Relaxed point defects in Hg3SeS2 (C2)

Each is one defect in a periodic cell, named by the atoms that it adds and removes. Nearby atoms may have rearranged, and its site needn't be the most stable one. Unless it was free, the lattice is the bulk crystal's, which may come from another functional.

One Hg vacancy (Hg35S24Se12), relaxed in r2SCAN:
71
Lattice="-3.7847 -6.4839 9.7317 3.7847 -6.4839 -9.7317 14.9902 -12.9679 -0.0303" pbc="T T T"
S 9.296 -11.916 -8.184
S 12.998 -14.028 -8.108
Hg 4.225 -7.019 -7.198
Hg 8.538 -13.484 -6.556
Hg 15.909 -17.737 -6.48
Hg 12.223 -15.611 -6.509
Se 3.845 -8.453 -5.132
Se 14.956 -19.365 -4.856
Se 11.234 -17.209 -4.881
Se 7.539 -10.725 -4.883
Se 11.292 -12.891 -4.763
Se 14.927 -14.937 -4.632
Hg 2.814 -7.029 -3.354
Hg 2.864 -11.253 -3.285
Hg 6.55 -9.127 -3.255
Hg 13.97 -17.808 -3.185
Hg 10.213 -15.66 -3.218
Hg 6.529 -13.48 -3.232
Hg 10.258 -11.312 -3.162
Hg 14.548 -13.503 -2.566
S 2.144 -9.57 -1.776
S 5.775 -7.544 -1.656
S 2.054 -5.45 -1.709
S 13.197 -20.569 -1.565
S 9.477 -18.4 -1.58
S 5.776 -16.277 -1.649
S 9.406 -14.082 -1.622
S 5.758 -11.895 -1.626
S 9.477 -9.726 -1.57
S 13.177 -16.282 -1.534
Hg 3.953 -14.136 -0.11
Hg 3.813 -9.596 -0.109
Hg 3.777 -5.386 -0.082
Hg 11.211 -18.354 0.049
Hg 7.494 -16.238 -0.016
Hg 7.494 -11.814 -0.016
Hg -0.001 -7.555 -0.001
Hg 7.494 -7.478 -0.016
Hg -0.001 -3.312 -0.001
Hg 11.175 -22.564 0.077
Hg 11.035 -14.136 0.077
S 0.822 -12.056 0.609
S 5.511 -9.726 1.537
S 1.792 -7.602 1.532
S 1.811 -3.314 1.502
S 9.212 -16.277 1.617
S 5.583 -14.082 1.59
S 9.23 -11.895 1.593
S 12.845 -22.538 1.743
S 12.934 -18.418 1.676
S 12.75 -14.177 1.678
Hg 4.731 -11.312 3.13
Hg 0.964 -9.17 3.104
Hg 8.45 -17.849 3.247
Hg 4.776 -15.66 3.186
Hg 8.46 -13.48 3.2
Hg 1.018 -4.84 3.152
Hg 12.175 -19.997 3.321
Hg 12.114 -15.797 3.298
Se 3.696 -12.891 4.73
Se 0.053 -10.844 4.684
Se 3.735 -8.56 4.831
Se 0.032 -6.397 4.823
Se 7.468 -15.044 4.869
Se 11.151 -17.328 5.015
Hg -0.911 -9.313 6.401
Hg 6.45 -13.484 6.523
Hg 2.754 -11.365 6.453
Hg 10.239 -15.654 6.595
S -1.547 -7.693 8.021
S 10.382 -18.539 9.091
